Relaxed surfaces of BiLi7Ru (P3m1)

Miller indices refer to the conventional cell with roughly a = 4.5 Å, c = 8.2 Å. A slab's termination, or an adsorbate's site, needn't be the most stable one. Unless it was free, the lattice is the bulk crystal's, which may come from another functional.

A (10-12) slab (4 Bi, 28 Li and 4 Ru atoms), relaxed in PBEsol with the first 14 atoms held:
36
Lattice="4.5044 0 0 0 11.2801 0 0 0 25.3273" pbc="T T F"
Li 0 3.071 10.567
Li 2.252 5.176 10.782
Li 0 7.198 10.918
Li 2.252 9.537 11.358
Bi 0 0.435 11.643
Li 2.252 2.686 11.998
Ru 0 5.001 12.415
Li 2.252 6.93 12.463
Li 0 9.23 12.865
Li 2.252 0.373 13.385
Li 0 2.478 13.599
Li 2.252 4.5 13.736
Li 0 6.839 14.176
Bi 2.252 9.017 14.461
Li 0 3.766 7.067
Li 2.252 5.951 7.8
Li 2.252 9.473 7.858
Li 0 7.678 8.101
Li 0 1.162 8.458
Bi 2.252 3.144 8.567
Li 0 5.321 9.419
Ru 2.252 7.652 9.622
Li 0 9.559 9.769
Li 2.252 0.599 9.991
Li 0 11.197 14.661
Li 0 4.282 15.335
Ru 2.252 2.293 15.418
Li 2.252 6.796 15.966
Ru 0 1.865 16.243
Li 2.252 11.168 16.209
Li 0 8.862 16.357
Li 2.252 4.352 16.929
Bi 0 6.225 17.505
Li 2.252 1.696 17.976
Li 0 3.542 18.211
Li 2.252 6.784 18.865
